Relaxed structures from a DFT study of As substituting for Si at the (101) twin boundary in MnP-type NiSi

They can include metastable forms and reference structures, such as a clean host or a free molecule. Learned potentials proposed many of the starting structures, and made any amorphous part.

A slab (1 As, 112 Ni and 111 Si atoms), relaxed in r2SCAN with the first 40 atoms held:
224
Lattice="6.6893 7.5588 0 -6.6893 7.5588 0 0 0 38.27" pbc="T T F"
Ni -0.835 4.032 16.086
Ni -0.835 11.591 16.086
Ni 2.51 3.987 16.232
Si -2.513 5.596 16.167
Si 0.843 5.596 16.166
Si 4.176 5.596 16.167
Ni 2.51 11.546 16.232
Si 0.843 13.155 16.166
Ni -5.717 7.916 16.297
Ni -2.641 7.917 16.297
Ni 0.972 7.916 16.297
Ni 4.048 7.916 16.297
Ni -2.233 2.606 17.647
Ni 0.563 2.605 17.648
Ni -2.233 10.165 17.647
Ni 0.563 10.163 17.648
Si -0.835 8.24 17.679
Si 5.854 8.24 17.679
Si -4.179 8.942 17.774
Si 2.51 8.942 17.774
Si -4.178 5.164 18.203
Si 2.511 5.164 18.203
Si -0.835 4.461 18.295
Ni -2.232 6.383 18.331
Ni 0.562 6.382 18.329
Ni 4.457 6.383 18.331
Si -0.835 12.02 18.295
Ni 0.562 13.941 18.329
Ni -2.638 4.144 19.686
Ni 0.971 4.143 19.681
Ni -2.638 11.704 19.686
Ni 0.971 11.702 19.681
Si 0.845 1.825 19.814
Ni -4.18 7.777 19.752
Ni 2.509 7.777 19.752
Si -2.514 9.383 19.81
Si 0.845 9.383 19.814
Si 4.175 9.383 19.81
Ni -0.833 7.823 19.89
Ni 5.856 7.823 19.89
Ni -0.836 3.483 6.493
Ni 2.509 3.48 6.497
Si -4.181 5.72 6.549
Si 2.511 5.721 6.549
Ni -5.85 7.279 6.548
Ni -2.513 7.28 6.549
Ni 0.842 7.28 6.548
Ni 4.18 7.279 6.549
Ni -0.836 11.04 6.493
Ni 2.509 11.039 6.497
Si -0.836 5.726 6.551
Si -0.835 13.282 6.55
Si -0.835 1.274 7.085
Si -4.182 8.832 7.094
Si -0.836 8.831 7.087
Si 2.51 8.832 7.095
Si -2.506 3.148 7.881
Si 0.835 3.148 7.88
Si -2.506 10.706 7.88
Si 0.835 10.706 7.88
Si -2.507 6.268 8.539
Si 0.837 6.268 8.538
Si 4.184 6.268 8.539
Si 0.836 13.827 8.539
Ni -0.835 4.717 8.749
Ni 2.51 4.717 8.748
Ni -0.835 12.274 8.749
Ni 2.509 12.275 8.748
Ni 0.831 0.975 8.788
Ni -2.503 8.533 8.789
Ni 0.832 8.533 8.789
Ni 4.188 8.533 8.788
Ni -4.181 6.922 10.15
Ni 2.509 6.922 10.15
Ni -2.508 3.211 10.178
Ni 0.835 3.211 10.178
Ni -0.835 6.919 10.156
Ni 5.854 6.919 10.156
Ni -2.508 10.769 10.178
Ni 0.836 10.769 10.178
Si -0.837 1.619 10.32
Si -4.182 9.183 10.304
Si -0.837 9.178 10.319
Si 2.508 9.183 10.303
Si -0.834 4.714 10.988
Si 2.511 4.719 10.983
Si -0.834 12.272 10.988
Si 2.511 12.278 10.983
Si -5.854 6.637 11.705
Si -2.505 6.638 11.704
Si 0.835 6.638 11.704
Si 4.184 6.638 11.705
Si 0.837 2.176 12.283
Si -2.505 9.734 12.283
Si 0.837 9.735 12.283
Si 4.184 9.734 12.283
Ni -4.18 8.157 12.446
Ni 2.51 8.157 12.446
Ni -0.834 8.156 12.488
Ni 5.856 8.156 12.488
Ni -2.512 4.43 12.551
Ni 0.845 4.431 12.551
Ni -2.512 11.989 12.551
Ni 0.845 11.99 12.551
Ni -0.836 2.787 13.849
Ni -0.836 10.346 13.848
Ni -4.181 10.383 13.854
Ni 2.509 10.383 13.854
Ni -5.858 6.643 13.976
Ni -2.504 6.643 13.975
Ni 0.832 6.643 13.976
Ni 4.186 6.643 13.975
Si -0.836 5.077 14.112
Si -0.836 12.636 14.112
Si -4.18 5.074 14.173
Si 2.51 5.074 14.173
Si -4.18 8.181 14.674
Si 2.51 8.181 14.674
Si -0.835 8.145 14.798
Si 5.854 8.145 14.798
Si 0.834 2.522 15.406
Si -2.506 10.081 15.405
Si 0.834 10.081 15.405
Si 4.183 10.081 15.405
Si -2.504 6.311 20.573
Si 0.834 6.307 20.569
Si 4.183 6.311 20.573
Si 0.834 13.867 20.569
Si -0.833 4.373 21.181
Si -0.834 11.932 21.178
Si 2.508 4.409 21.305
Si 2.509 11.968 21.303
Si -4.179 8.864 21.808
Si 2.511 8.864 21.808
Si -0.836 1.307 21.866
Si -0.836 8.866 21.865
Ni -2.503 2.871 22.01
Ni 0.832 2.872 22.005
Ni -2.504 10.43 22.009
Ni 0.832 10.432 22
Ni -4.183 6.614 22.123
Ni -0.83 6.577 22.13
Ni 2.504 6.613 22.124
Ni -0.833 14.136 22.128
Ni -5.846 8.222 23.436
Ni -2.511 8.22 23.436
Ni 0.844 8.221 23.433
Ni 4.177 8.22 23.436
Ni -0.829 4.378 23.495
Ni 2.505 4.379 23.536
Ni -0.83 11.939 23.491
Ni 2.507 11.94 23.532
Si -2.503 5.954 23.667
Si 0.837 5.968 23.703
Si 4.182 5.954 23.666
Si 0.837 13.529 23.694
Si -2.505 2.865 24.279
Si 0.835 2.863 24.273
Si -2.506 10.424 24.278
Si 0.835 10.421 24.265
Si -0.829 0.945 24.997
Si -4.185 8.51 25.001
Si -0.824 8.502 24.996
Si 2.501 8.508 25
Si -4.192 5.421 25.648
Si -0.826 5.408 25.645
Si -0.825 12.972 25.634
Si 2.498 5.415 25.659
Ni -2.506 7 25.749
Ni 4.18 7 25.749
Ni -0.827 3.153 25.846
Ni -5.855 7.001 25.831
Ni 0.835 6.989 25.839
Ni -0.825 10.715 25.835
Ni 2.498 10.718 25.841
Ni 2.5 3.156 25.851
Ni -2.515 4.769 27.177
Ni 4.194 4.769 27.177
Ni 0.837 12.354 27.228
Ni 0.837 4.784 27.253
Ni -4.181 8.49 27.26
Ni -0.82 8.478 27.259
Ni 2.496 8.479 27.259
Ni 5.858 8.49 27.262
Si -2.492 10.085 27.43
Si 0.837 10.071 27.428
Si 4.168 10.085 27.431
Si 0.838 2.51 27.453
Si -2.507 6.94 27.969
Si 4.182 6.941 27.969
Si -5.852 7.007 28.182
Si 0.837 6.99 28.189
Si -0.855 5.043 28.817
Si 2.53 5.043 28.818
Si -4.181 5.072 28.812
Si -0.834 12.631 28.811
Si -0.93 2.013 29.308
Si -0.905 9.547 29.314
Si 2.578 9.548 29.314
Si -4.084 9.571 29.306
Ni 0.838 3.467 29.529
Ni 0.836 11.044 29.492
Ni -2.537 3.618 29.6
Ni -3.969 7.271 29.643
Ni -1.05 7.252 29.649
Ni 2.724 7.252 29.648
Ni 5.643 7.273 29.643
Ni -2.478 11.178 29.598
Ni -0.43 5.139 30.997
Ni 2.105 5.138 30.999
Ni -0.411 12.697 31.001
Ni 2.085 12.694 31.002
Si -5.851 7.117 31.067
Si 0.837 7.11 31.057
Si -2.516 5.911 31.182
Si 4.19 5.913 31.182
Ni -0.365 1.539 31.332
Ni -4.653 9.1 31.33
Si -2.516 8.385 31.37
Si 4.187 8.386 31.368
Ni -0.367 9.075 31.352
Ni 2.038 9.077 31.351
Si 0.834 10.961 31.835
As 0.835 3.446 32.033

A slab (112 Ni and 112 Si atoms), relaxed in r2SCAN with the first 40 atoms held:
224
Lattice="6.6893 7.5588 0 -6.6893 7.5588 0 0 0 38.27" pbc="T T F"
Ni -0.835 4.032 16.086
Ni -0.835 11.591 16.086
Ni 2.51 3.987 16.232
Si -2.513 5.596 16.167
Si 0.843 5.596 16.166
Si 4.176 5.596 16.167
Ni 2.51 11.546 16.232
Si 0.843 13.155 16.166
Ni -5.717 7.916 16.297
Ni -2.641 7.917 16.297
Ni 0.972 7.916 16.297
Ni 4.048 7.916 16.297
Ni -2.233 2.606 17.647
Ni 0.563 2.605 17.648
Ni -2.233 10.165 17.647
Ni 0.563 10.163 17.648
Si -0.835 8.24 17.679
Si 5.854 8.24 17.679
Si -4.179 8.942 17.774
Si 2.51 8.942 17.774
Si -4.178 5.164 18.203
Si 2.511 5.164 18.203
Si -0.835 4.461 18.295
Ni -2.232 6.383 18.331
Ni 0.562 6.382 18.329
Ni 4.457 6.383 18.331
Si -0.835 12.02 18.295
Ni 0.562 13.941 18.329
Ni -2.638 4.144 19.686
Ni 0.971 4.143 19.681
Ni -2.638 11.704 19.686
Ni 0.971 11.702 19.681
Si 0.845 1.825 19.814
Ni -4.18 7.777 19.752
Ni 2.509 7.777 19.752
Si -2.514 9.383 19.81
Si 0.845 9.383 19.814
Si 4.175 9.383 19.81
Ni -0.833 7.823 19.89
Ni 5.856 7.823 19.89
Ni -0.836 3.482 6.492
Ni 2.509 3.479 6.496
Si -4.18 5.72 6.548
Si 2.511 5.72 6.548
Ni -5.849 7.279 6.548
Ni -2.512 7.279 6.548
Ni 0.841 7.279 6.547
Ni 4.179 7.279 6.548
Ni -0.836 11.039 6.492
Ni 2.509 11.038 6.496
Si -0.836 5.725 6.551
Si -0.835 13.282 6.55
Si -0.835 1.273 7.085
Si -4.181 8.832 7.094
Si -0.836 8.831 7.086
Si 2.51 8.831 7.094
Si -2.506 3.147 7.88
Si 0.835 3.147 7.88
Si -2.506 10.706 7.88
Si 0.835 10.705 7.88
Si -2.507 6.267 8.538
Si 0.837 6.267 8.538
Si 4.183 6.267 8.538
Si 0.836 13.826 8.538
Ni -0.835 4.716 8.748
Ni 2.51 4.716 8.748
Ni -0.835 12.274 8.748
Ni 2.509 12.275 8.748
Ni 0.831 0.974 8.788
Ni -2.503 8.532 8.788
Ni 0.832 8.532 8.788
Ni 4.187 8.532 8.788
Ni -4.18 6.921 10.149
Ni 2.509 6.921 10.149
Ni -2.508 3.21 10.177
Ni 0.835 3.21 10.177
Ni -0.835 6.919 10.155
Ni 5.854 6.919 10.156
Ni -2.508 10.769 10.177
Ni 0.836 10.769 10.177
Si -0.837 1.618 10.32
Si -4.181 9.182 10.303
Si -0.837 9.177 10.319
Si 2.508 9.182 10.303
Si -0.834 4.713 10.988
Si 2.511 4.718 10.983
Si -0.834 12.272 10.988
Si 2.511 12.277 10.983
Si -5.854 6.637 11.704
Si -2.505 6.637 11.704
Si 0.835 6.637 11.704
Si 4.184 6.637 11.704
Si 0.837 2.175 12.283
Si -2.505 9.733 12.283
Si 0.837 9.734 12.282
Si 4.184 9.733 12.283
Ni -4.18 8.157 12.445
Ni 2.51 8.157 12.445
Ni -0.834 8.155 12.487
Ni 5.856 8.155 12.487
Ni -2.512 4.43 12.55
Ni 0.845 4.431 12.551
Ni -2.512 11.989 12.55
Ni 0.845 11.989 12.551
Ni -0.836 2.787 13.848
Ni -0.836 10.345 13.848
Ni -4.181 10.382 13.854
Ni 2.509 10.382 13.854
Ni -5.858 6.643 13.975
Ni -2.504 6.642 13.975
Ni 0.832 6.643 13.975
Ni 4.185 6.642 13.975
Si -0.836 5.077 14.112
Si -0.836 12.636 14.112
Si -4.18 5.074 14.173
Si 2.51 5.074 14.173
Si -4.18 8.181 14.673
Si 2.51 8.181 14.673
Si -0.835 8.145 14.798
Si 5.854 8.145 14.798
Si 0.834 2.522 15.405
Si -2.506 10.081 15.405
Si 0.834 10.081 15.405
Si 4.183 10.08 15.405
Si -2.505 6.311 20.573
Si 0.834 6.307 20.569
Si 4.185 6.311 20.573
Si 0.834 13.866 20.569
Si -0.833 4.373 21.179
Si -0.833 11.932 21.179
Si 2.508 4.409 21.303
Si 2.508 11.967 21.303
Si -4.179 8.863 21.808
Si 2.51 8.863 21.809
Si -0.836 1.306 21.867
Si -0.836 8.865 21.866
Ni -2.503 2.871 22.01
Ni 0.832 2.871 22.004
Ni -2.503 10.43 22.009
Ni 0.832 10.43 22.004
Ni -4.184 6.613 22.124
Ni -0.832 6.577 22.129
Ni 2.505 6.613 22.124
Ni -0.832 14.136 22.129
Ni -5.845 8.221 23.438
Ni -2.512 8.219 23.437
Ni 0.844 8.221 23.438
Ni 4.177 8.219 23.437
Ni -0.829 4.379 23.492
Ni 2.506 4.379 23.534
Ni -0.829 11.937 23.492
Ni 2.506 11.938 23.534
Si -2.505 5.952 23.666
Si 0.837 5.968 23.697
Si 4.184 5.952 23.666
Si 0.837 13.527 23.697
Si -2.506 2.864 24.278
Si 0.835 2.863 24.271
Si -2.506 10.423 24.277
Si 0.835 10.422 24.271
Si -0.828 0.944 25
Si -4.186 8.509 25.004
Si -0.827 8.503 24.999
Si 2.504 8.509 25.004
Si -0.826 5.409 25.639
Si -0.826 12.968 25.639
Si -4.191 5.417 25.652
Si 2.498 5.417 25.652
Ni -0.829 3.154 25.84
Ni 2.502 3.157 25.846
Ni -5.855 6.996 25.833
Ni -2.508 6.999 25.751
Ni 0.835 6.995 25.833
Ni 4.181 6.999 25.751
Ni -0.829 10.713 25.84
Ni 2.502 10.716 25.846
Ni -2.505 4.765 27.179
Ni 0.837 4.787 27.231
Ni 4.184 4.765 27.179
Ni 0.837 12.345 27.231
Ni -4.186 8.485 27.264
Ni -0.826 8.485 27.264
Ni 2.503 8.485 27.264
Ni 5.863 8.485 27.264
Si 0.837 2.509 27.435
Si -2.507 10.086 27.44
Si 0.837 10.068 27.435
Si 4.182 10.085 27.441
Si -2.506 6.938 27.97
Si 4.183 6.938 27.97
Si -5.852 6.993 28.185
Si 0.837 6.993 28.185
Si -4.173 5.057 28.812
Si -0.842 5.057 28.812
Si 2.517 5.057 28.812
Si -0.842 12.616 28.812
Si -0.916 1.997 29.32
Si -4.099 9.555 29.321
Si -0.916 9.555 29.32
Si 2.589 9.555 29.321
Ni 0.838 3.48 29.498
Ni 0.837 11.039 29.498
Ni -2.508 3.62 29.622
Ni -3.969 7.254 29.644
Ni -1.045 7.255 29.645
Ni 2.72 7.255 29.645
Ni 5.644 7.256 29.644
Ni -2.508 11.179 29.622
Ni -0.414 5.127 31.002
Ni 2.092 5.126 31.002
Ni -0.414 12.687 31.002
Ni 2.091 12.685 31.003
Si -5.851 7.095 31.073
Si 0.838 7.094 31.072
Si -2.506 5.906 31.183
Si 4.183 5.907 31.183
Ni -0.358 1.513 31.348
Ni -4.653 9.071 31.35
Ni -0.359 9.071 31.348
Si -2.506 8.386 31.369
Si 4.184 8.388 31.367
Ni 2.036 9.071 31.351
Si 0.839 3.397 31.841
Si 0.838 10.956 31.841

A slab (1 As, 112 Ni and 111 Si atoms), relaxed in r2SCAN with the first 40 atoms held:
224
Lattice="6.6893 7.5588 0 -6.6893 7.5588 0 0 0 38.27" pbc="T T F"
Ni -0.835 4.032 16.086
Ni -0.835 11.591 16.086
Ni 2.51 3.987 16.232
Si -2.513 5.596 16.167
Si 0.843 5.596 16.166
Si 4.176 5.596 16.167
Ni 2.51 11.546 16.232
Si 0.843 13.155 16.166
Ni -5.717 7.916 16.297
Ni -2.641 7.917 16.297
Ni 0.972 7.916 16.297
Ni 4.048 7.916 16.297
Ni -2.233 2.606 17.647
Ni 0.563 2.605 17.648
Ni -2.233 10.165 17.647
Ni 0.563 10.163 17.648
Si -0.835 8.24 17.679
Si 5.854 8.24 17.679
Si -4.179 8.942 17.774
Si 2.51 8.942 17.774
Si -4.178 5.164 18.203
Si 2.511 5.164 18.203
Si -0.835 4.461 18.295
Ni -2.232 6.383 18.331
Ni 0.562 6.382 18.329
Ni 4.457 6.383 18.331
Si -0.835 12.02 18.295
Ni 0.562 13.941 18.329
Ni -2.638 4.144 19.686
Ni 0.971 4.143 19.681
Ni -2.638 11.704 19.686
Ni 0.971 11.702 19.681
Si 0.845 1.825 19.814
Ni -4.18 7.777 19.752
Ni 2.509 7.777 19.752
Si -2.514 9.383 19.81
Si 0.845 9.383 19.814
Si 4.175 9.383 19.81
Ni -0.833 7.823 19.89
Ni 5.856 7.823 19.89
As 2.515 5.706 6.321
Ni -0.836 3.484 6.495
Ni 2.509 3.45 6.49
Si -4.184 5.685 6.531
Ni -0.835 11.032 6.495
Ni 2.509 11.02 6.498
Si -0.901 5.735 6.555
Ni -5.801 7.28 6.557
Ni -2.569 7.284 6.558
Ni 0.809 7.279 6.563
Ni 4.223 7.276 6.56
Si -0.768 13.281 6.552
Si -0.823 1.27 7.075
Si -0.846 8.819 7.083
Si 2.514 8.837 7.137
Si -4.187 8.853 7.109
Si -2.503 3.146 7.88
Si 0.835 3.142 7.884
Si -2.508 10.696 7.885
Si 0.833 10.702 7.88
Si -2.516 6.264 8.548
Si 0.841 6.273 8.545
Si 4.184 6.273 8.545
Si 0.842 13.821 8.549
Ni -0.823 4.722 8.743
Ni 2.511 4.738 8.733
Ni -0.847 12.274 8.744
Ni 0.827 0.974 8.794
Ni -2.504 8.531 8.795
Ni 0.824 8.529 8.791
Ni 4.202 8.529 8.79
Ni 2.509 12.264 8.752
Ni 2.511 6.929 10.148
Ni -2.5 3.209 10.176
Ni 0.837 3.212 10.176
Ni -4.182 6.917 10.157
Ni -0.844 6.917 10.158
Ni 5.862 6.918 10.159
Ni -2.509 10.768 10.176
Ni 0.828 10.765 10.176
Si -0.833 1.616 10.328
Si -4.182 9.18 10.306
Si -0.84 9.173 10.325
Si 2.51 9.188 10.296
Si -0.833 4.716 10.988
Si 2.512 4.724 10.966
Si -0.835 12.273 10.987
Si 2.51 12.269 10.984
Si -5.852 6.631 11.71
Si -2.508 6.633 11.709
Si 0.834 6.641 11.701
Si 4.186 6.64 11.703
Si 0.838 2.177 12.284
Si -2.507 9.734 12.284
Si 0.833 9.733 12.284
Si 4.188 9.733 12.284
Ni -4.18 8.157 12.447
Ni 2.51 8.157 12.44
Ni 0.85 4.433 12.545
Ni -0.837 8.154 12.49
Ni 5.86 8.154 12.491
Ni -2.517 11.989 12.545
Ni -2.511 4.428 12.553
Ni 0.843 11.986 12.554
Ni -0.834 2.788 13.85
Ni -0.838 10.347 13.849
Ni -4.18 10.383 13.854
Ni 2.509 10.381 13.852
Ni -5.858 6.642 13.978
Ni -2.504 6.641 13.978
Ni 0.832 6.643 13.973
Ni 4.186 6.643 13.973
Si -0.833 5.077 14.111
Si -0.838 12.635 14.111
Si -4.18 5.073 14.173
Si 2.51 5.075 14.172
Si -4.18 8.181 14.674
Si 2.51 8.18 14.671
Si -0.836 8.145 14.799
Si 5.855 8.145 14.799
Si 0.835 2.522 15.406
Si -2.506 10.081 15.406
Si 0.834 10.081 15.405
Si 4.184 10.08 15.405
Si -2.505 6.31 20.572
Si 0.833 6.307 20.57
Si 4.184 6.311 20.572
Si 0.833 13.866 20.57
Si -0.834 4.372 21.178
Si -0.834 11.931 21.178
Si 2.508 4.409 21.302
Si 2.508 11.967 21.302
Si -4.18 8.863 21.809
Si 2.509 8.863 21.809
Si -0.835 1.306 21.867
Si -0.835 8.865 21.867
Ni -2.504 2.869 22.01
Ni 0.832 2.871 22.004
Ni -2.504 10.428 22.01
Ni 0.832 10.43 22.004
Ni -4.183 6.613 22.123
Ni -0.834 6.577 22.128
Ni 2.506 6.613 22.123
Ni -0.834 14.136 22.128
Ni -5.846 8.219 23.443
Ni -2.513 8.217 23.439
Ni 0.844 8.219 23.443
Ni 4.176 8.217 23.438
Ni -0.829 4.378 23.49
Ni 2.505 4.378 23.531
Ni -0.829 11.936 23.489
Ni 2.505 11.937 23.531
Si -2.505 5.951 23.669
Si 0.837 5.966 23.692
Si 4.184 5.951 23.669
Si 0.836 13.525 23.692
Si -2.507 2.861 24.275
Si 0.834 2.862 24.274
Si -2.507 10.42 24.275
Si 0.834 10.421 24.274
Si -0.829 0.94 25.004
Si -4.186 8.504 25.011
Si -0.828 8.498 25.004
Si 2.504 8.504 25.011
Si -4.188 5.415 25.645
Si -0.829 5.406 25.632
Si 2.502 5.414 25.646
Si -0.83 12.964 25.632
Ni -0.837 3.152 25.838
Ni 2.508 3.154 25.844
Ni -5.856 6.989 25.838
Ni -2.508 6.995 25.758
Ni 0.835 6.989 25.838
Ni 4.182 6.995 25.758
Ni -0.837 10.71 25.837
Ni 2.509 10.714 25.844
Ni -2.506 4.742 27.177
Ni 4.184 4.74 27.178
Ni 0.838 4.794 27.214
Ni 0.837 12.353 27.214
Ni -4.194 8.473 27.278
Ni -0.821 8.472 27.273
Ni 2.497 8.473 27.278
Ni 5.867 8.473 27.273
Si 0.837 2.508 27.406
Si -2.509 10.056 27.443
Si 0.838 10.067 27.405
Si 4.18 10.058 27.444
Si -2.506 6.925 27.982
Si 4.184 6.923 27.981
Si -5.852 6.981 28.199
Si 0.838 6.981 28.199
Si -4.161 5.038 28.79
Si -0.852 5.039 28.79
Si 2.528 5.037 28.791
Si -0.852 12.597 28.791
Si -0.849 1.983 29.335
Si -0.846 9.541 29.334
Ni 0.836 3.504 29.449
Si -4.172 9.539 29.353
Si 2.52 9.54 29.353
Ni 0.838 11.063 29.449
Ni -2.507 3.544 29.619
Ni -2.507 11.101 29.616
Ni -3.928 7.231 29.694
Ni -1.082 7.234 29.693
Ni 2.762 7.231 29.694
Ni 5.607 7.233 29.693
Ni -0.411 5.067 30.995
Ni 2.092 5.076 30.994
Si -2.503 5.748 30.986
Si 4.186 5.745 30.986
Ni -0.409 12.626 30.996
Ni 2.093 12.634 30.993
Si -5.853 7.019 31.052
Si 0.835 7.02 31.052
Si -2.497 8.936 31.164
Si 4.192 8.922 31.166
Ni -0.33 1.415 31.407
Ni -4.66 8.949 31.435
Ni 2.029 8.949 31.433
Ni -0.331 8.974 31.408
Si 0.864 3.302 31.797
Si 0.865 10.861 31.798

A slab (1 As, 112 Ni and 111 Si atoms), relaxed in r2SCAN with the first 40 atoms held:
224
Lattice="6.6893 7.5588 0 -6.6893 7.5588 0 0 0 38.27" pbc="T T F"
Ni -0.835 4.032 16.086
Ni -0.835 11.591 16.086
Ni 2.51 3.987 16.232
Si -2.513 5.596 16.167
Si 0.843 5.596 16.166
Si 4.176 5.596 16.167
Ni 2.51 11.546 16.232
Si 0.843 13.155 16.166
Ni -5.717 7.916 16.297
Ni -2.641 7.917 16.297
Ni 0.972 7.916 16.297
Ni 4.048 7.916 16.297
Ni -2.233 2.606 17.647
Ni 0.563 2.605 17.648
Ni -2.233 10.165 17.647
Ni 0.563 10.163 17.648
Si -0.835 8.24 17.679
Si 5.854 8.24 17.679
Si -4.179 8.942 17.774
Si 2.51 8.942 17.774
Si -4.178 5.164 18.203
Si 2.511 5.164 18.203
Si -0.835 4.461 18.295
Ni -2.232 6.383 18.331
Ni 0.562 6.382 18.329
Ni 4.457 6.383 18.331
Si -0.835 12.02 18.295
Ni 0.562 13.941 18.329
Ni -2.638 4.144 19.686
Ni 0.971 4.143 19.681
Ni -2.638 11.704 19.686
Ni 0.971 11.702 19.681
Si 0.845 1.825 19.814
Ni -4.18 7.777 19.752
Ni 2.509 7.777 19.752
Si -2.514 9.383 19.81
Si 0.845 9.383 19.814
Si 4.175 9.383 19.81
Ni -0.833 7.823 19.89
Ni 5.856 7.823 19.89
Ni -0.837 3.455 6.484
Ni 2.495 3.469 6.499
Si -4.199 5.671 6.529
Si 2.528 5.685 6.535
Ni -2.603 7.241 6.536
Ni 0.917 7.241 6.536
Ni 2.524 11.016 6.497
Ni -0.835 11.108 6.494
Si -0.842 5.695 6.555
Ni -5.792 7.282 6.566
Ni 4.136 7.284 6.566
Si -0.829 13.339 6.578
As -0.842 8.823 6.827
Si -0.83 1.247 7.078
Si -4.178 8.85 7.14
Si 2.505 8.84 7.147
Si -2.496 3.143 7.887
Si 0.824 3.146 7.886
Si -2.52 10.762 7.886
Si 0.85 10.759 7.884
Si -2.489 6.261 8.534
Si 0.815 6.262 8.534
Si 4.169 6.269 8.554
Si 0.855 13.827 8.555
Ni 0.814 0.974 8.801
Ni -4.161 4.715 8.759
Ni -0.837 4.694 8.759
Ni 2.491 4.72 8.759
Ni -2.44 8.546 8.763
Ni 0.765 8.545 8.762
Ni 4.209 8.532 8.801
Ni -0.833 12.29 8.754
Ni -4.156 6.924 10.146
Ni 2.485 6.923 10.146
Ni -2.521 3.199 10.184
Ni 0.849 3.201 10.183
Ni -0.837 6.917 10.159
Ni 5.855 6.918 10.163
Ni -2.502 10.779 10.176
Ni 0.83 10.777 10.175
Si -0.835 1.623 10.337
Si -4.152 9.178 10.272
Si -0.838 9.18 10.349
Si 2.479 9.176 10.269
Si -4.171 4.719 10.99
Si -0.835 4.705 10.991
Si 2.504 4.719 10.99
Si -0.834 12.285 10.993
Si -5.842 6.644 11.7
Si -2.497 6.63 11.712
Si 0.827 6.63 11.711
Si 4.173 6.645 11.7
Si 0.841 2.17 12.283
Si -2.507 9.739 12.286
Si 0.838 9.739 12.284
Si 4.18 9.726 12.283
Ni -4.171 8.157 12.44
Ni 2.502 8.157 12.439
Ni -0.834 8.158 12.495
Ni 5.856 8.151 12.489
Ni -2.513 11.993 12.547
Ni 0.847 11.993 12.547
Ni -2.511 4.423 12.555
Ni 0.843 4.425 12.556
Ni -0.836 2.784 13.849
Ni -0.836 10.348 13.85
Ni -4.181 10.383 13.853
Ni 2.51 10.382 13.853
Ni -5.857 6.644 13.973
Ni -2.5 6.642 13.979
Ni 0.827 6.643 13.979
Ni 4.185 6.643 13.972
Si -0.836 5.073 14.113
Si -0.835 12.637 14.11
Si -4.179 5.075 14.175
Si 2.509 5.076 14.174
Si -4.178 8.18 14.671
Si 2.509 8.179 14.67
Si -0.835 8.149 14.803
Si 5.854 8.145 14.798
Si 0.833 2.521 15.405
Si -2.507 10.081 15.405
Si 0.835 10.082 15.406
Si 4.184 10.08 15.405
Si -2.505 6.31 20.572
Si 0.833 6.307 20.57
Si 4.184 6.311 20.572
Si 0.834 13.866 20.57
Si -0.834 4.372 21.178
Si -0.834 11.931 21.178
Si 2.508 4.408 21.302
Si 2.508 11.967 21.302
Si -4.18 8.863 21.809
Si 2.509 8.863 21.81
Si -0.835 1.306 21.868
Si -0.835 8.864 21.867
Ni -2.504 2.869 22.01
Ni 0.832 2.87 22.004
Ni -2.504 10.428 22.009
Ni 0.832 10.429 22.004
Ni -4.183 6.612 22.123
Ni -0.834 6.577 22.128
Ni 2.506 6.613 22.123
Ni -0.834 14.136 22.128
Ni -5.845 8.218 23.443
Ni -2.513 8.216 23.438
Ni 0.844 8.218 23.443
Ni 4.177 8.216 23.438
Ni -0.828 4.376 23.489
Ni 2.505 4.377 23.531
Ni -0.828 11.935 23.489
Ni 2.505 11.936 23.531
Si -2.505 5.95 23.668
Si 4.184 5.95 23.668
Si 0.837 5.965 23.692
Si 0.837 13.524 23.692
Si -2.506 2.86 24.275
Si 0.835 2.861 24.274
Si -2.506 10.419 24.275
Si 0.835 10.419 24.274
Si -0.828 0.938 25.005
Si -4.186 8.503 25.011
Si -0.828 8.497 25.005
Si 2.504 8.503 25.01
Si -4.188 5.413 25.646
Si -0.829 5.405 25.632
Si 2.501 5.413 25.646
Si -0.829 12.964 25.632
Ni -0.837 3.15 25.837
Ni 2.509 3.154 25.843
Ni -5.855 6.987 25.838
Ni -2.508 6.994 25.758
Ni 0.834 6.987 25.838
Ni 4.182 6.994 25.757
Ni -0.837 10.709 25.837
Ni 2.509 10.713 25.843
Ni -2.505 4.74 27.177
Ni 4.184 4.74 27.177
Ni 0.836 4.794 27.214
Ni 0.837 12.353 27.214
Ni -4.193 8.472 27.277
Ni -0.821 8.472 27.275
Ni 2.496 8.472 27.277
Ni 5.869 8.472 27.275
Si 0.837 2.507 27.406
Si -2.508 10.056 27.443
Si 0.837 10.066 27.406
Si 4.181 10.056 27.443
Si -2.506 6.923 27.981
Si 4.183 6.923 27.98
Si -5.852 6.98 28.199
Si 0.837 6.98 28.199
Si -4.161 5.038 28.789
Si -0.853 5.037 28.792
Si 2.528 5.038 28.788
Si -0.852 12.596 28.791
Si -0.847 1.983 29.34
Si -4.171 9.539 29.35
Si -0.848 9.542 29.341
Si 2.518 9.539 29.348
Ni 0.838 3.504 29.449
Ni 0.837 11.063 29.449
Ni -2.51 3.542 29.617
Ni -2.51 11.102 29.617
Ni -3.929 7.231 29.693
Ni -1.084 7.232 29.693
Ni 2.761 7.231 29.692
Ni 5.605 7.232 29.693
Ni -0.411 5.07 30.996
Ni 2.091 5.071 30.993
Si -2.505 5.746 30.985
Si 4.185 5.747 30.985
Si -5.851 7.018 31.049
Si 0.839 7.018 31.049
Ni -0.411 12.629 30.996
Ni 2.091 12.63 30.994
Si -2.502 8.93 31.166
Si 4.188 8.933 31.166
Ni -0.336 1.406 31.413
Ni -4.665 8.953 31.43
Ni -0.336 8.962 31.414
Ni 2.024 8.955 31.429
Si 0.85 3.3 31.796
Si 0.845 10.858 31.795
